Relaxed structures: Fm-3m PbS(110) on I-42d ZnSnAs2(110)

2 cells of PbS(110) on 1 of ZnSnAs2(110), with [1-12] along [1-11]; the film is strained by −1.5% and −1.6% in the plane and +1.5% along its normal. The learned potential PET-MAD placed the film on the substrate, for up to three pairs of terminations. DFT then relaxed up to 6 Å on each side of the interface, with the rest of the substrate held and the rest of the film rigid, and the same atoms of each slab alone.

The interface (22 As, 22 Pb, 22 S, 11 Sn and 11 Zn atoms), relaxed in r2SCAN+rVV10:
88
Lattice="7.1687 0 0 -2.3937 6.7572 0 0 0 57.6" pbc="T T F"
As 2.604 0.789 6.603
As 4.857 4.075 6.658
Zn 2.673 3.09 7.321
Sn -2.019 6.585 7.286
Zn 3.506 0.043 8.784
As 1.245 4.325 8.838
Sn -1.184 3.351 8.91
As 5.871 0.737 9.043
As 2.344 0.762 10.872
Sn 2.394 3.385 10.994
Zn -2.385 6.745 11.012
As 4.849 4.293 11.1
As 6.03 0.924 12.96
Sn 3.584 0 13.057
Zn -1.197 3.379 13.057
As 1.136 4.144 13.155
As 4.72 4.144 15.029
Sn 0 0 15.126
Zn 2.388 3.379 15.126
As 2.445 0.924 15.223
As 1.248 4.303 17.097
Zn 3.584 0 17.195
Sn -1.197 3.379 17.195
As 5.917 0.765 17.292
As 2.333 0.765 19.166
Zn 0 0 19.263
Sn 2.388 3.379 19.263
As 4.833 4.303 19.36
As 6.03 0.924 21.234
Sn 3.584 0 21.331
Zn -1.197 3.379 21.331
As 1.136 4.144 21.429
As 4.706 4.146 23.276
Sn 0.005 0 23.406
Zn 2.385 3.373 23.387
As 2.45 0.926 23.497
As 1.192 4.356 25.304
Sn 5.949 3.367 25.432
Zn 3.557 0.045 25.498
As 5.912 0.759 25.574
Sn 2.39 3.299 27.34
Zn 0.103 0.042 27.468
As 2.494 0.716 27.557
As 4.835 4.255 27.595
S 1.794 3.832 29.71
S 6.605 0.407 29.773
Pb 4.335 1.972 29.779
Pb -0.495 5.488 29.857
Pb 0.674 2.053 31.811
Pb 3.109 5.446 31.831
S 3.051 0.386 31.881
S 5.447 3.779 31.895
S 6.639 0.395 33.959
Pb 4.26 2.084 34.024
S 1.859 3.769 34.029
Pb -0.507 5.437 34.024
S 3.063 0.387 36.122
Pb 0.672 2.077 36.122
S 5.45 3.766 36.122
Pb 3.06 5.455 36.122
S 6.647 0.387 38.255
Pb 4.256 2.077 38.255
S 1.866 3.766 38.255
Pb -0.525 5.455 38.255
S 3.063 0.387 40.389
Pb 0.672 2.077 40.389
S 5.45 3.766 40.389
Pb 3.06 5.455 40.389
S 6.647 0.387 42.522
Pb 4.256 2.077 42.522
S 1.866 3.766 42.522
Pb -0.525 5.455 42.522
S 3.063 0.387 44.655
Pb 0.672 2.077 44.655
S 5.45 3.766 44.655
Pb 3.06 5.455 44.655
S 6.68 0.361 46.672
Pb 4.23 2.098 46.697
S 1.899 3.739 46.672
Pb -0.551 5.476 46.697
Pb 0.656 2.087 49.03
Pb 3.044 5.466 49.03
S 3.063 0.386 49.106
S 5.45 3.764 49.106
S 6.718 0.338 50.901
S 1.937 3.716 50.901
Pb 4.131 2.172 50.978
Pb -0.65 5.551 50.978

The strained slab of Fm-3m PbS(110) alone (22 Pb and 22 S atoms), relaxed in r2SCAN+rVV10:
44
Lattice="7.1687 0 0 -2.3937 6.7572 0 0 0 34.56" pbc="T T F"
Pb 4.141 2.157 6.689
Pb -0.64 5.535 6.689
S 6.732 0.326 6.772
S 1.951 3.705 6.771
S 3.078 0.375 8.56
Pb 0.673 2.077 8.644
S 5.464 3.753 8.561
Pb 3.061 5.454 8.644
S 6.687 0.357 10.995
Pb 4.245 2.087 10.97
S 1.905 3.736 10.996
Pb -0.534 5.466 10.969
S 3.069 0.383 13.016
Pb 0.679 2.072 13.016
S 5.457 3.762 13.016
Pb 3.066 5.451 13.016
S 6.654 0.383 15.149
Pb 4.263 2.072 15.149
S 1.872 3.762 15.149
Pb -0.518 5.451 15.149
S 3.069 0.383 17.282
Pb 0.679 2.072 17.282
S 5.457 3.762 17.282
Pb 3.066 5.451 17.282
S 6.654 0.383 19.415
Pb 4.263 2.072 19.415
S 1.872 3.762 19.415
Pb -0.518 5.451 19.415
S 3.069 0.383 21.548
Pb 0.679 2.072 21.548
S 5.457 3.762 21.548
Pb 3.066 5.451 21.548
S 6.686 0.357 23.566
Pb 4.236 2.094 23.591
S 1.905 3.735 23.566
Pb -0.545 5.472 23.591
Pb 0.663 2.083 25.923
Pb 3.05 5.462 25.923
S 3.07 0.381 26
S 5.457 3.76 26
S 6.725 0.333 27.794
S 1.944 3.712 27.794
Pb 4.137 2.168 27.871
Pb -0.644 5.546 27.871
